Relaxed structures from a DFT study of C on Ga's site at the As core of the 90° Shockley partial in GaAs (F-43m)

They can include metastable forms and reference structures, such as a clean host or a free molecule. Learned potentials proposed many of the starting structures, and made any amorphous part.

The defect in the dipole's cell (As288CGa287, charge -3), relaxed in r2SCAN:
576
Lattice="19.6274 -19.6999 0.0151 21.968 19.6999 -0.0305 0 0 16.0337" pbc="T T T"
Ga 22.722 -16.002 0.038
As 15.679 -13.545 0.036
As 22.623 -13.544 0.022
Ga 17.995 -12.718 0.031
Ga 24.899 -12.688 0.008
As 10.984 -10.269 0.033
As 17.974 -10.251 0.018
Ga 13.314 -9.425 0.012
Ga 20.293 -9.433 0.008
Ga 8.597 -6.124 0.03
Ga 15.702 -6.136 0.007
As 8.506 -3.664 0.034
As 15.823 -3.676 0.001
As 36.19 -3.724 0.03
Ga 31.773 -2.996 0.043
Ga 3.818 -2.876 0.043
Ga 18.181 -2.861 -0.001
As 18.521 -0.416 -0.001
As 38.178 -0.426 0.048
As 35.435 2.801 0.035
As 7.634 2.882 -0.005
As 21.14 2.876 -0.01
As 14.359 3.017 -0.008
Ga 30.617 3.564 0
Ga 37.738 3.683 0.03
Ga 16.642 3.768 -0.006
As 30.611 6.069 -0.004
As 16.708 6.203 -0.007
As 23.586 6.156 -0.009
Ga 32.949 6.929 0.013
Ga 19.003 7.01 -0.008
Ga 25.928 6.952 -0.009
As 25.951 9.42 -0.001
As 19.015 9.456 -0.001
Ga 14.415 10.244 -0.016
Ga 28.28 10.244 0.007
Ga 21.32 10.268 -0.002
As 21.274 12.718 0.009
As 28.248 12.713 0.004
Ga 16.619 13.539 -0.023
Ga 23.581 13.535 0.007
As 23.483 15.988 0.013
Ga 18.83 16.821 0.016
As 20.441 -16.831 0.052
As 3.496 -0.421 0.121
Ga 35.795 0.318 0.132
Ga 1.165 0.411 0.089
Ga 7.917 0.397 0.074
As 32.23 -0.676 0.281
Ga 13.882 0.635 0.273
Ga 11.643 0.62 1.312
As 30.59 -7.058 1.929
As 12.24 -3.568 1.863
As 28.742 -0.478 1.897
Ga 24.323 0.414 1.936
As 10.971 2.943 1.901
Ga 8.7 7.017 1.946
As 19.168 -13.54 2.034
As 26.046 -13.507 1.996
Ga 14.469 -12.759 2.04
Ga 21.469 -12.721 2.024
As 14.47 -10.268 2.024
As 21.436 -10.263 2.014
As 28.305 -10.254 1.981
Ga 30.608 -9.472 1.977
Ga 9.823 -9.402 2.038
Ga 16.801 -9.435 2.024
Ga 23.734 -9.434 2.008
As 16.85 -6.963 2.02
As 23.765 -6.984 1.999
As 9.832 -6.905 2.029
Ga 19.19 -6.15 2.003
Ga 26.063 -6.164 1.994
Ga 32.872 -6.238 2.038
Ga 12.181 -6.054 1.956
As 19.299 -3.689 2.012
As 26.154 -3.719 1.98
Ga 21.636 -2.856 1.992
Ga 28.461 -2.92 1.972
Ga 14.678 -2.799 1.986
Ga 35.092 -2.836 2.048
As 21.957 -0.41 1.985
Ga 17.49 0.423 2.029
Ga 39.29 0.406 2.042
As 31.728 2.728 2.041
As 4.244 2.867 2.027
As 17.713 2.882 2
As 24.645 2.861 1.973
Ga 34.179 3.525 2.04
Ga 27.04 3.621 1.966
Ga 20.02 3.709 1.999
Ga 6.493 3.752 1.976
Ga 13.204 3.858 1.957
As 34.109 6.049 2.017
As 27.102 6.105 1.983
As 20.123 6.167 1.999
As 13.253 6.285 1.974
Ga 29.454 6.915 2.011
Ga 15.565 7.014 1.991
Ga 22.441 6.985 1.998
As 15.562 9.447 1.992
As 22.468 9.443 2.006
As 29.469 9.412 2.006
Ga 17.853 10.278 1.997
Ga 24.791 10.257 2.005
As 17.781 12.72 1.992
As 24.757 12.72 2.015
Ga 20.083 13.536 2.001
Ga 27.078 13.556 2.016
As 19.997 15.982 2.015
Ga 22.279 16.81 2.012
As 21.988 19.268 2.027
As 16.979 -16.832 2.059
Ga 19.274 -15.999 2.052
As 32.865 -3.829 2.06
As 5.032 -3.68 2.053
Ga 7.349 -2.798 2.084
As 34.621 -0.458 2.117
As 15.201 -0.385 2.064
Ga 31.089 0.308 2.123
Ga 4.674 0.418 2.106
As 7.055 -0.34 2.226
As 11.753 -0.355 3.639
Ga 11.189 -2.749 3.923
Ga 27.693 0.347 3.929
Ga 9.858 3.808 3.932
As 9.847 6.239 3.94
Ga 22.725 -16.004 4.046
As 15.686 -13.545 4.042
As 22.616 -13.55 4.029
Ga 17.997 -12.721 4.037
Ga 24.903 -12.725 4.014
As 10.987 -10.271 4.037
As 17.972 -10.258 4.026
As 24.862 -10.277 4.007
Ga 27.154 -9.472 3.988
Ga 13.308 -9.395 4.019
Ga 20.287 -9.44 4.018
As 20.326 -6.982 4.012
As 27.159 -7.042 3.987
As 13.333 -6.901 3.994
Ga 29.46 -6.296 3.976
Ga 15.691 -6.108 4.028
Ga 22.634 -6.149 4.001
Ga 8.676 -6.013 4.04
As 29.474 -3.895 3.954
As 22.749 -3.697 3.993
As 36.211 -3.726 4.041
As 15.774 -3.638 4.034
As 8.703 -3.502 4.048
Ga 3.783 -2.886 4.044
Ga 25.063 -2.871 3.98
Ga 18.155 -2.846 4.016
As 3.454 -0.428 4.05
As 25.357 -0.427 3.971
Ga 14.045 0.423 4.048
Ga 20.852 0.422 4.015
Ga 35.909 0.35 3.996
As 28.167 2.792 3.997
As 35.45 2.816 4.045
As 14.273 2.908 3.955
As 21.155 2.874 3.994
As 7.578 2.998 4.004
Ga 30.601 3.568 4.047
Ga 16.574 3.707 3.994
Ga 23.499 3.693 3.984
Ga 37.747 3.688 4.026
As 30.607 6.07 4.036
As 16.668 6.164 3.998
As 23.602 6.156 3.993
Ga 32.951 6.926 4.017
Ga 12.131 7.047 3.992
Ga 18.971 6.988 4
Ga 25.945 6.957 3.99
As 18.988 9.442 4.005
As 25.976 9.435 4.001
As 12.119 9.47 3.99
Ga 14.429 10.235 4.006
Ga 21.296 10.26 4.007
Ga 28.31 10.279 4.007
As 14.392 12.653 4.018
As 21.238 12.712 4.015
As 28.31 12.769 4.009
Ga 16.66 13.538 4.019
Ga 23.552 13.526 4.013
As 23.454 15.981 4.019
Ga 18.85 16.818 4.03
As 20.437 -16.832 4.057
Ga 31.722 -3.038 4.059
As 18.505 -0.401 4.072
As 38.254 -0.429 4.072
Ga 1.127 0.408 4.051
Ga 8.083 0.61 4.309
As 31.293 -0.641 4.377
Ga 10.318 0.608 5.341
As 28.977 -0.601 5.768
Ga 28.435 -2.969 5.928
As 10.947 2.935 5.912
As 19.164 -13.542 6.046
As 26.043 -13.506 6.03
Ga 14.507 -12.715 6.044
Ga 21.466 -12.725 6.035
As 21.431 -10.266 6.025
As 28.306 -10.258 5.989
As 14.488 -10.239 6.023
Ga 30.601 -9.452 6.014
Ga 9.823 -9.409 6.04
Ga 16.817 -9.425 6.031
Ga 23.729 -9.439 6.007
As 16.864 -6.962 6.023
As 23.758 -6.99 6.006
As 30.583 -7.036 6.05
As 9.832 -6.911 6.041
Ga 32.882 -6.254 6.039
Ga 19.201 -6.15 6.025
Ga 26.058 -6.179 5.981
Ga 12.177 -6.056 6.017
As 32.856 -3.844 6.045
As 5.004 -3.709 6.036
As 19.309 -3.694 6.009
As 26.134 -3.74 5.982
As 12.227 -3.565 6.014
Ga 21.643 -2.864 6.002
Ga 35.064 -2.871 6.037
Ga 7.308 -2.818 6.031
As 21.963 -0.418 6.007
As 34.844 -0.419 6.039
Ga 24.286 0.424 5.982
As 4.236 2.871 6.038
As 17.691 2.877 6.001
As 24.628 2.869 5.995
Ga 20.013 3.696 5.993
Ga 27.009 3.654 5.988
Ga 34.254 3.662 6.045
Ga 6.496 3.753 6.032
Ga 13.226 3.756 5.976
As 27.091 6.127 6.005
As 34.159 6.138 6.028
As 13.241 6.214 5.999
As 20.119 6.158 5.998
Ga 29.441 6.938 6.024
Ga 8.704 7.006 5.958
Ga 15.546 6.993 6.006
Ga 22.439 6.974 5.996
As 15.553 9.434 6.019
As 22.465 9.433 6.004
As 29.464 9.427 6.017
Ga 24.788 10.243 6.004
Ga 17.848 10.267 6.015
As 17.782 12.711 6.038
As 24.747 12.704 6.008
Ga 20.084 13.538 6.031
Ga 27.065 13.535 6.006
As 20.004 15.986 6.037
Ga 22.288 16.818 6.033
As 16.968 -16.83 6.073
Ga 19.268 -16.004 6.063
Ga 14.633 -2.772 6.059
As 6.763 -0.405 6.11
Ga 4.483 0.406 6.083
Ga 17.312 0.431 6.067
Ga 39.318 0.414 6.082
As 31.914 2.812 6.052
As 22.036 19.281 6.06
As 14.919 -0.317 6.196
Ga 32.49 0.398 6.185
As 10.205 -0.386 7.646
Ga 27.862 0.324 7.835
Ga 10.814 -2.777 7.923
As 25.446 -0.424 7.938
Ga 9.875 3.779 7.93
As 22.623 -13.544 8.039
Ga 24.899 -12.687 8.021
As 17.975 -10.25 8.041
As 24.865 -10.248 8.014
Ga 27.162 -9.455 7.987
Ga 13.313 -9.425 8.03
Ga 20.294 -9.432 8.034
As 20.354 -6.972 8.038
As 27.167 -7.022 7.987
As 13.356 -6.946 8.002
Ga 8.597 -6.124 8.045
Ga 15.702 -6.137 8.025
Ga 22.684 -6.148 8.035
As 29.496 -3.812 7.96
As 8.505 -3.664 8.05
As 15.823 -3.677 8.015
As 22.758 -3.692 8.011
Ga 31.767 -2.995 8.04
Ga 18.181 -2.861 8.015
Ga 25.074 -2.855 7.979
As 18.52 -0.416 8.012
Ga 20.843 0.426 7.994
As 28.194 2.788 7.97
As 7.634 2.883 8.013
As 21.14 2.876 8.003
As 14.359 3.016 8.002
Ga 30.613 3.562 8.036
Ga 23.482 3.697 7.997
Ga 16.642 3.767 8.007
As 30.61 6.068 8.022
As 9.841 6.216 7.958
As 16.708 6.202 8.005
As 23.586 6.155 8.005
Ga 32.948 6.929 8.033
Ga 12.119 7.048 8.008
Ga 19.004 7.009 8.005
Ga 25.928 6.952 8.009
As 25.952 9.42 8.014
As 12.097 9.498 8.033
As 19.015 9.455 8.011
Ga 14.413 10.247 8.026
Ga 28.28 10.244 8.022
Ga 21.32 10.267 8.012
As 21.275 12.717 8.02
As 28.248 12.713 8.018
Ga 16.616 13.541 8.046
Ga 23.581 13.535 8.019
As 23.484 15.988 8.029
Ga 18.828 16.82 8.036
As 20.441 -16.831 8.068
Ga 22.722 -16.002 8.054
As 15.681 -13.543 8.056
Ga 17.997 -12.717 8.052
As 10.983 -10.269 8.051
Ga 29.441 -6.214 8.077
As 36.186 -3.722 8.052
Ga 3.818 -2.876 8.059
As 3.496 -0.421 8.138
As 38.184 -0.426 8.071
Ga 1.166 0.412 8.104
Ga 7.917 0.397 8.09
As 35.438 2.804 8.056
Ga 37.74 3.686 8.051
As 14.319 12.672 8.079
Ga 35.807 0.321 8.158
As 32.209 -0.674 8.292
Ga 13.881 0.633 8.285
Ga 11.644 0.616 9.327
As 12.238 -3.569 9.879
As 28.727 -0.55 9.928
As 10.972 2.939 9.916
As 26.048 -13.502 10.011
Ga 21.479 -12.713 10.043
As 14.468 -10.27 10.042
As 21.452 -10.254 10.036
As 28.302 -10.263 9.987
Ga 16.798 -9.435 10.044
Ga 23.754 -9.424 10.028
As 16.844 -6.963 10.043
As 9.829 -6.905 10.045
Ga 12.177 -6.054 9.971
Ga 19.181 -6.149 10.031
Ga 26.162 -6.147 10.017
As 19.295 -3.688 10.031
As 26.146 -3.713 9.996
Ga 28.472 -3.022 9.992
Ga 21.63 -2.852 10.009
Ga 14.677 -2.802 10
As 21.942 -0.406 10.004
Ga 17.49 0.421 10.042
Ga 24.302 0.417 9.95
As 4.246 2.87 10.043
As 17.714 2.879 10.012
As 24.637 2.863 9.993
Ga 27.032 3.625 9.993
Ga 20.02 3.708 10.012
Ga 6.494 3.754 9.993
Ga 13.212 3.835 9.98
As 34.106 6.042 10.035
As 27.098 6.108 10.006
As 20.126 6.165 10.011
As 13.271 6.255 10.005
Ga 29.45 6.917 10.031
Ga 8.705 7.005 9.961
Ga 15.577 7.003 10.012
Ga 22.442 6.984 10.012
As 15.579 9.436 10.013
As 22.472 9.442 10.019
As 29.467 9.414 10.024
Ga 17.867 10.271 10.018
Ga 24.793 10.259 10.02
As 17.814 12.714 10.022
As 24.761 12.721 10.027
Ga 20.107 13.538 10.022
Ga 27.081 13.557 10.03
As 20.003 15.983 10.031
Ga 22.284 16.815 10.03
As 21.996 19.274 10.048
As 16.986 -16.828 10.077
Ga 19.281 -15.994 10.069
As 19.177 -13.534 10.053
Ga 14.466 -12.762 10.059
Ga 9.82 -9.403 10.055
Ga 30.572 -9.429 10.08
As 23.84 -6.977 10.051
Ga 32.826 -6.21 10.139
As 32.864 -3.811 10.07
As 5.033 -3.68 10.069
Ga 7.35 -2.798 10.1
Ga 35.1 -2.822 10.067
As 15.201 -0.39 10.075
As 34.611 -0.449 10.132
Ga 31.058 0.272 10.149
Ga 4.676 0.42 10.123
Ga 39.299 0.409 10.062
As 31.722 2.699 10.069
Ga 34.175 3.515 10.061
As 7.056 -0.34 10.242
As 30.447 -6.954 10.279
As 11.754 -0.358 11.655
Ga 11.188 -2.75 11.939
Ga 27.668 0.323 11.921
Ga 9.861 3.8 11.948
As 22.645 -13.518 12.046
Ga 24.94 -12.679 12.03
As 17.976 -10.255 12.043
As 24.926 -10.209 12.024
Ga 13.303 -9.398 12.036
Ga 20.292 -9.436 12.035
Ga 27.25 -9.418 12.005
As 20.339 -6.979 12.028
As 13.324 -6.903 12.011
As 27.487 -6.929 12.002
C 29.461 -6.269 11.997
Ga 15.679 -6.108 12.045
Ga 22.653 -6.148 12.018
As 29.479 -4.201 11.986
As 22.743 -3.696 12.01
Ga 25.054 -2.87 11.996
Ga 18.149 -2.843 12.033
As 25.333 -0.428 11.986
Ga 35.914 0.348 12.005
Ga 20.844 0.427 12.035
As 28.161 2.77 12.013
As 14.283 2.885 11.971
As 21.15 2.877 12.012
As 7.579 2.997 12.021
Ga 16.58 3.696 12.011
Ga 23.493 3.695 12.001
Ga 37.751 3.69 12.043
As 9.85 6.232 11.956
As 16.681 6.151 12.015
As 23.599 6.159 12.01
Ga 32.946 6.921 12.034
Ga 12.14 7.016 12.009
Ga 18.982 6.981 12.016
Ga 25.941 6.965 12.007
As 12.141 9.441 12.007
As 19.004 9.434 12.021
As 25.974 9.441 12.018
Ga 14.446 10.223 12.022
Ga 21.308 10.258 12.023
Ga 28.308 10.283 12.024
As 14.428 12.644 12.032
As 21.261 12.711 12.031
As 28.309 12.772 12.026
Ga 16.692 13.542 12.035
Ga 23.567 13.528 12.029
As 23.459 15.982 12.036
Ga 18.86 16.821 12.045
As 20.452 -16.817 12.074
Ga 22.741 -15.982 12.063
As 15.688 -13.544 12.059
Ga 18.001 -12.718 12.054
As 10.982 -10.275 12.054
Ga 8.675 -6.012 12.057
As 36.221 -3.725 12.053
As 15.769 -3.638 12.051
As 8.703 -3.502 12.065
Ga 31.704 -3.138 12.087
Ga 3.786 -2.884 12.061
As 3.459 -0.425 12.067
As 18.499 -0.399 12.091
As 38.26 -0.426 12.089
Ga 1.137 0.419 12.069
Ga 14.05 0.407 12.064
As 35.456 2.813 12.062
Ga 30.593 3.559 12.062
As 30.602 6.064 12.052
Ga 8.084 0.608 12.326
As 31.222 -0.731 12.407
Ga 10.318 0.604 13.358
As 30.443 -6.941 13.741
As 28.942 -0.708 13.721
Ga 30.567 -9.416 13.948
Ga 28.441 -3.098 13.944
As 10.948 2.93 13.93
As 26.045 -13.502 14.048
As 21.446 -10.259 14.037
As 28.304 -10.27 14.017
As 14.484 -10.244 14.038
Ga 16.812 -9.427 14.045
Ga 23.747 -9.431 14.021
As 16.856 -6.963 14.034
As 23.829 -6.986 13.988
Ga 26.154 -6.169 13.991
Ga 32.838 -6.237 13.972
Ga 12.174 -6.057 14.035
Ga 19.191 -6.15 14.031
As 19.304 -3.693 14.024
As 26.118 -3.742 14
As 12.225 -3.565 14.032
Ga 21.638 -2.859 14.018
Ga 35.081 -2.869 14.049
Ga 7.308 -2.818 14.048
As 21.957 -0.414 14.025
As 34.834 -0.424 14.042
Ga 24.279 0.426 14.003
As 17.692 2.875 14.023
As 24.624 2.87 14.01
Ga 13.234 3.731 13.988
Ga 20.013 3.696 14.015
Ga 27.003 3.658 13.993
Ga 6.498 3.755 14.048
As 27.088 6.13 14.016
As 34.153 6.126 14.042
As 13.259 6.182 14.002
As 20.121 6.157 14.02
Ga 29.439 6.94 14.038
Ga 8.709 6.992 13.977
Ga 15.558 6.981 14.018
Ga 22.44 6.974 14.015
As 15.572 9.421 14.028
As 22.468 9.433 14.024
As 29.462 9.428 14.033
Ga 24.789 10.245 14.024
Ga 17.863 10.26 14.026
As 17.817 12.705 14.039
As 24.75 12.706 14.03
Ga 20.109 13.54 14.042
Ga 27.067 13.536 14.025
Ga 22.293 16.823 14.048
As 16.974 -16.827 14.089
Ga 19.273 -15.999 14.079
As 19.171 -13.537 14.061
Ga 14.502 -12.721 14.059
Ga 21.475 -12.718 14.05
Ga 9.821 -9.409 14.057
As 9.829 -6.912 14.058
As 32.869 -3.84 14.077
As 5.005 -3.708 14.054
Ga 14.632 -2.773 14.079
As 6.764 -0.405 14.128
Ga 4.485 0.409 14.101
Ga 17.311 0.43 14.089
Ga 39.322 0.416 14.099
As 31.907 2.778 14.052
As 4.238 2.875 14.056
Ga 34.247 3.646 14.056
As 20.011 15.987 14.052
As 22.041 19.286 14.074
As 14.919 -0.32 14.218
Ga 32.463 0.348 14.185
As 10.206 -0.386 15.665
Ga 27.874 0.327 15.83
Ga 29.441 -6.213 15.942
Ga 10.814 -2.776 15.942
As 25.458 -0.428 15.945
Ga 9.875 3.779 15.948
As 24.865 -10.248 16.033
Ga 27.163 -9.456 16.019
As 20.353 -6.973 16.027
As 27.167 -7.023 16.024
As 13.356 -6.946 16.018
Ga 22.682 -6.149 16.007
As 29.498 -3.808 16.003
As 22.756 -3.692 16.02
Ga 25.073 -2.859 16.013
Ga 20.845 0.426 16.018
As 28.199 2.791 15.958
Ga 23.483 3.697 16.016
As 9.841 6.215 15.978
Ga 12.12 7.045 15.974
As 12.099 9.494 15.957
As 14.324 12.668 16.005
